Relaxed structures from a DFT study of the step PH3(g) → PH2* + H* (at the two atoms of one dimer (bare Ge and bare Ge)) on clean Si(001)-2×1

They can include metastable forms, forms that only their symmetry keeps from distorting, and reference structures, such as a clean host or a free molecule. Many lattices were held, and may come from another functional. Learned potentials proposed many of the starting structures, and made any amorphous part.

A slab (2 Ge, 35 H, 1 P and 110 Si atoms), relaxed in r2SCAN+rVV10 with the first 64 atoms held:
148
Lattice="15.3748 0 0 0 15.3748 0 0 0 21" pbc="T T F"
H 1.922 0.789 4.75
H 5.766 0.789 4.75
H 9.609 0.789 4.75
H 13.453 0.789 4.75
H 1.922 3.055 4.75
H 5.766 3.055 4.75
H 9.609 3.055 4.75
H 13.453 3.055 4.75
H 1.922 4.633 4.75
H 5.766 4.633 4.75
H 9.609 4.633 4.75
H 13.453 4.633 4.75
H 1.922 6.899 4.75
H 5.766 6.899 4.75
H 9.609 6.899 4.75
H 13.453 6.899 4.75
H 1.922 8.476 4.75
H 5.766 8.476 4.75
H 9.609 8.476 4.75
H 13.453 8.476 4.75
H 1.922 10.742 4.75
H 5.766 10.742 4.75
H 9.609 10.742 4.75
H 13.453 10.742 4.75
H 1.922 12.32 4.75
H 5.766 12.32 4.75
H 9.609 12.32 4.75
H 13.453 12.32 4.75
H 1.922 14.586 4.75
H 5.766 14.586 4.75
H 9.609 14.586 4.75
H 13.453 14.586 4.75
Si 1.922 1.922 5.718
Si 5.766 1.922 5.718
Si 9.609 1.922 5.718
Si 13.453 1.922 5.718
Si 1.922 5.766 5.718
Si 5.766 5.766 5.718
Si 9.609 5.766 5.718
Si 13.453 5.766 5.718
Si 1.922 9.609 5.718
Si 5.766 9.609 5.718
Si 9.609 9.609 5.718
Si 13.453 9.609 5.718
Si 1.922 13.453 5.718
Si 5.766 13.453 5.718
Si 9.609 13.453 5.718
Si 13.453 13.453 5.718
Si 0 1.922 7.077
Si 3.844 1.922 7.077
Si 7.687 1.922 7.077
Si 11.531 1.922 7.077
Si 0 5.766 7.077
Si 3.844 5.766 7.077
Si 7.687 5.766 7.077
Si 11.531 5.766 7.077
Si 0 9.609 7.077
Si 3.844 9.609 7.077
Si 7.687 9.609 7.077
Si 11.531 9.609 7.077
Si 0 13.453 7.077
Si 3.844 13.453 7.077
Si 7.687 13.453 7.077
Si 11.531 13.453 7.077
Si 3.907 0 8.43
Si 7.674 0 8.435
Si 11.596 0 8.43
Si 15.359 0 8.436
Si 3.862 3.843 8.433
Si 7.632 3.844 8.437
Si 11.545 3.842 8.435
Si 15.315 3.841 8.427
Si 3.907 7.687 8.431
Si 7.662 7.687 8.429
Si 11.587 7.687 8.43
Si 15.358 7.687 8.435
Si 3.861 11.532 8.432
Si 7.631 11.531 8.436
Si 11.545 11.533 8.434
Si 15.315 11.533 8.427
Si 1.954 0 9.689
Si 9.645 0 9.689
Si 1.893 3.843 9.687
Si 9.586 3.847 9.706
Si 1.952 7.688 9.689
Si 9.628 7.687 9.681
Si 1.892 11.531 9.687
Si 9.586 11.526 9.705
Si 5.793 0 9.887
Si 13.481 0 9.892
Si 5.739 3.843 9.888
Si 13.428 3.834 9.879
Si 5.789 7.688 9.893
Si 13.474 7.687 9.884
Si 5.737 11.532 9.887
Si 13.428 11.54 9.878
Si 1.921 1.923 11.014
Si 9.61 1.917 11.024
Si 1.922 5.765 11.013
Si 9.58 5.778 11.012
Si 1.922 9.61 11.014
Si 9.578 9.597 11.012
Si 1.921 13.452 11.013
Si 9.609 13.456 11.022
Si 5.763 1.919 11.295
Si 13.45 1.921 11.301
Si 5.769 5.76 11.298
Si 13.465 5.755 11.278
Si 5.767 9.616 11.295
Si 13.464 9.619 11.278
Si 5.762 13.456 11.295
Si 13.45 13.453 11.301
Si 3.736 1.817 12.549
Si 0.106 2.029 12.549
Si 0.107 5.652 12.546
Si 7.802 5.684 12.534
Si 11.427 5.781 12.501
Si 3.739 5.871 12.545
Si 3.739 9.505 12.544
Si 11.426 9.592 12.501
Si 0.106 9.72 12.547
Si 7.798 9.693 12.532
Si 0.106 13.344 12.548
Si 3.735 13.56 12.549
Si 11.426 1.796 12.565
Si 7.787 2.013 12.553
Si 7.787 13.362 12.551
Si 11.425 13.578 12.564
Si 0.987 -0.001 13.28
Si 8.683 0 13.298
Si 2.852 3.846 13.283
Si 10.493 3.796 13.282
Si 0.982 7.686 13.277
Si 2.852 11.53 13.282
Si 10.493 11.577 13.279
Ge 8.273 7.688 13.771
Ge 10.767 7.687 13.801
Si 3.21 0.001 14.002
Si 10.911 -0.001 14.035
Si 0.626 3.842 14.01
Si 8.28 3.848 13.974
Si 3.208 7.688 13.997
Si 0.627 11.531 14.009
Si 8.28 11.527 13.972
H 11.381 7.689 15.21
H 6.146 7.575 15.58
P 7.515 7.563 15.976
H 7.551 8.976 16.153

A slab (2 Ge, 35 H, 1 P and 110 Si atoms), relaxed in rev-vdW-DF2 with the first 64 atoms held:
148
Lattice="15.3748 0 0 0 15.3748 0 0 0 21" pbc="T T F"
H 1.922 0.789 4.75
H 5.766 0.789 4.75
H 9.609 0.789 4.75
H 13.453 0.789 4.75
H 1.922 3.055 4.75
H 5.766 3.055 4.75
H 9.609 3.055 4.75
H 13.453 3.055 4.75
H 1.922 4.633 4.75
H 5.766 4.633 4.75
H 9.609 4.633 4.75
H 13.453 4.633 4.75
H 1.922 6.899 4.75
H 5.766 6.899 4.75
H 9.609 6.899 4.75
H 13.453 6.899 4.75
H 1.922 8.476 4.75
H 5.766 8.476 4.75
H 9.609 8.476 4.75
H 13.453 8.476 4.75
H 1.922 10.742 4.75
H 5.766 10.742 4.75
H 9.609 10.742 4.75
H 13.453 10.742 4.75
H 1.922 12.32 4.75
H 5.766 12.32 4.75
H 9.609 12.32 4.75
H 13.453 12.32 4.75
H 1.922 14.586 4.75
H 5.766 14.586 4.75
H 9.609 14.586 4.75
H 13.453 14.586 4.75
Si 1.922 1.922 5.718
Si 5.766 1.922 5.718
Si 9.609 1.922 5.718
Si 13.453 1.922 5.718
Si 1.922 5.766 5.718
Si 5.766 5.766 5.718
Si 9.609 5.766 5.718
Si 13.453 5.766 5.718
Si 1.922 9.609 5.718
Si 5.766 9.609 5.718
Si 9.609 9.609 5.718
Si 13.453 9.609 5.718
Si 1.922 13.453 5.718
Si 5.766 13.453 5.718
Si 9.609 13.453 5.718
Si 13.453 13.453 5.718
Si 0 1.922 7.077
Si 3.844 1.922 7.077
Si 7.687 1.922 7.077
Si 11.531 1.922 7.077
Si 0 5.766 7.077
Si 3.844 5.766 7.077
Si 7.687 5.766 7.077
Si 11.531 5.766 7.077
Si 0 9.609 7.077
Si 3.844 9.609 7.077
Si 7.687 9.609 7.077
Si 11.531 9.609 7.077
Si 0 13.453 7.077
Si 3.844 13.453 7.077
Si 7.687 13.453 7.077
Si 11.531 13.453 7.077
Si 3.907 0 8.442
Si 7.675 0 8.445
Si 11.597 0 8.442
Si 15.358 0 8.446
Si 3.862 3.843 8.443
Si 7.633 3.844 8.449
Si 11.545 3.842 8.445
Si 15.316 3.841 8.44
Si 3.907 7.687 8.443
Si 7.661 7.687 8.44
Si 11.585 7.687 8.441
Si 15.356 7.687 8.446
Si 3.861 11.532 8.442
Si 7.633 11.531 8.448
Si 11.546 11.533 8.444
Si 15.316 11.533 8.44
Si 1.952 0.001 9.712
Si 9.644 0 9.714
Si 1.895 3.844 9.711
Si 9.588 3.848 9.731
Si 1.95 7.688 9.713
Si 9.626 7.687 9.705
Si 1.894 11.531 9.711
Si 9.589 11.525 9.729
Si 5.794 0 9.904
Si 13.481 0 9.911
Si 5.737 3.844 9.904
Si 13.427 3.834 9.897
Si 5.79 7.687 9.911
Si 13.473 7.687 9.903
Si 5.736 11.532 9.903
Si 13.427 11.541 9.897
Si 1.921 1.923 11.049
Si 1.921 5.765 11.049
Si 9.58 5.778 11.048
Si 1.922 9.61 11.05
Si 9.579 9.597 11.048
Si 1.921 13.453 11.048
Si 9.61 1.917 11.059
Si 9.609 13.456 11.057
Si 5.762 1.92 11.317
Si 13.449 1.922 11.326
Si 5.769 5.759 11.322
Si 13.466 5.755 11.303
Si 5.768 9.617 11.318
Si 13.465 9.619 11.303
Si 5.761 13.455 11.317
Si 13.45 13.453 11.327
Si 11.432 5.778 12.545
Si 11.432 9.594 12.545
Si 3.742 1.808 12.59
Si 11.431 1.785 12.608
Si 0.1 2.037 12.59
Si 7.78 2.023 12.592
Si 0.101 5.644 12.589
Si 7.797 5.668 12.575
Si 3.745 5.881 12.586
Si 3.746 9.496 12.586
Si 0.101 9.729 12.589
Si 7.793 9.709 12.572
Si 0.101 13.336 12.59
Si 7.78 13.351 12.591
Si 3.741 13.57 12.59
Si 11.429 13.588 12.606
Si 0.99 -0.001 13.324
Si 8.678 0 13.337
Si 2.853 3.846 13.326
Si 10.484 3.789 13.328
Si 0.983 7.686 13.321
Si 2.853 11.531 13.325
Si 10.483 11.584 13.326
Ge 8.248 7.689 13.815
Ge 10.762 7.686 13.862
Si 3.231 0.002 14.09
Si 10.922 -0.001 14.118
Si 0.611 3.841 14.095
Si 8.253 3.845 14.065
Si 3.226 7.689 14.083
Si 0.611 11.532 14.094
Si 8.252 11.529 14.065
H 11.393 7.688 15.28
H 6.084 7.611 15.603
P 7.457 7.567 16.032
H 7.515 8.991 16.211

A slab (2 Ge, 35 H, 1 P and 110 Si atoms), relaxed in PBEsol with the first 64 atoms held:
148
Lattice="15.3748 0 0 0 15.3748 0 0 0 21" pbc="T T F"
H 1.922 0.789 4.75
H 5.766 0.789 4.75
H 9.609 0.789 4.75
H 13.453 0.789 4.75
H 1.922 3.055 4.75
H 5.766 3.055 4.75
H 9.609 3.055 4.75
H 13.453 3.055 4.75
H 1.922 4.633 4.75
H 5.766 4.633 4.75
H 9.609 4.633 4.75
H 13.453 4.633 4.75
H 1.922 6.899 4.75
H 5.766 6.899 4.75
H 9.609 6.899 4.75
H 13.453 6.899 4.75
H 1.922 8.476 4.75
H 5.766 8.476 4.75
H 9.609 8.476 4.75
H 13.453 8.476 4.75
H 1.922 10.742 4.75
H 5.766 10.742 4.75
H 9.609 10.742 4.75
H 13.453 10.742 4.75
H 1.922 12.32 4.75
H 5.766 12.32 4.75
H 9.609 12.32 4.75
H 13.453 12.32 4.75
H 1.922 14.586 4.75
H 5.766 14.586 4.75
H 9.609 14.586 4.75
H 13.453 14.586 4.75
Si 1.922 1.922 5.718
Si 5.766 1.922 5.718
Si 9.609 1.922 5.718
Si 13.453 1.922 5.718
Si 1.922 5.766 5.718
Si 5.766 5.766 5.718
Si 9.609 5.766 5.718
Si 13.453 5.766 5.718
Si 1.922 9.609 5.718
Si 5.766 9.609 5.718
Si 9.609 9.609 5.718
Si 13.453 9.609 5.718
Si 1.922 13.453 5.718
Si 5.766 13.453 5.718
Si 9.609 13.453 5.718
Si 13.453 13.453 5.718
Si 0 1.922 7.077
Si 3.844 1.922 7.077
Si 7.687 1.922 7.077
Si 11.531 1.922 7.077
Si 0 5.766 7.077
Si 3.844 5.766 7.077
Si 7.687 5.766 7.077
Si 11.531 5.766 7.077
Si 0 9.609 7.077
Si 3.844 9.609 7.077
Si 7.687 9.609 7.077
Si 11.531 9.609 7.077
Si 0 13.453 7.077
Si 3.844 13.453 7.077
Si 7.687 13.453 7.077
Si 11.531 13.453 7.077
Si 3.914 0 8.43
Si 7.676 0 8.434
Si 11.604 -0.001 8.431
Si 15.361 0 8.434
Si 3.861 3.843 8.432
Si 7.628 3.844 8.437
Si 11.544 3.842 8.434
Si 15.309 3.841 8.428
Si 3.913 7.687 8.431
Si 7.661 7.687 8.426
Si 11.592 7.687 8.43
Si 15.358 7.687 8.433
Si 3.86 11.532 8.43
Si 7.628 11.531 8.436
Si 11.545 11.533 8.433
Si 15.309 11.533 8.428
Si 1.957 0.001 9.687
Si 9.648 -0.001 9.689
Si 1.891 3.843 9.686
Si 9.584 3.846 9.708
Si 1.954 7.688 9.687
Si 9.628 7.687 9.677
Si 1.89 11.531 9.686
Si 9.585 11.527 9.704
Si 5.8 0 9.886
Si 13.487 0 9.892
Si 5.734 3.843 9.886
Si 13.424 3.834 9.88
Si 5.795 7.687 9.892
Si 13.479 7.687 9.884
Si 5.733 11.533 9.884
Si 13.424 11.54 9.88
Si 1.921 1.923 11.017
Si 9.61 1.915 11.028
Si 1.922 5.765 11.016
Si 9.581 5.778 11.014
Si 1.922 9.61 11.016
Si 9.581 9.597 11.011
Si 1.92 13.453 11.015
Si 9.608 13.455 11.026
Si 5.762 1.919 11.288
Si 13.449 1.921 11.298
Si 5.772 5.758 11.292
Si 13.469 5.757 11.275
Si 5.77 9.617 11.287
Si 13.468 9.618 11.274
Si 5.762 13.455 11.288
Si 13.449 13.453 11.299
Si 3.74 1.799 12.546
Si 0.102 2.045 12.547
Si 7.782 2.03 12.55
Si 0.107 5.636 12.548
Si 7.8 5.667 12.533
Si 11.432 5.784 12.497
Si 3.745 5.888 12.539
Si 3.746 9.489 12.538
Si 11.431 9.588 12.498
Si 0.106 9.735 12.547
Si 7.798 9.71 12.525
Si 0.103 13.327 12.546
Si 3.739 13.579 12.545
Si 11.429 1.774 12.565
Si 7.781 13.34 12.551
Si 11.427 13.597 12.564
Si 1.003 -0.001 13.232
Si 2.842 3.846 13.233
Si 10.472 3.786 13.227
Si 1.003 7.686 13.234
Si 2.843 11.531 13.231
Si 10.47 11.586 13.227
Si 8.69 15.373 13.248
Ge 8.255 7.691 13.751
Ge 10.746 7.686 13.795
Si 3.211 0.001 14.029
Si 0.632 3.84 14.034
Si 8.276 3.847 14.001
Si 3.219 7.689 14.021
Si 0.633 11.532 14.032
Si 8.273 11.521 14.003
Si 10.9 15.373 14.061
H 11.358 7.688 15.215
H 6.111 7.673 15.531
P 7.486 7.601 15.957
H 7.572 9.03 16.101
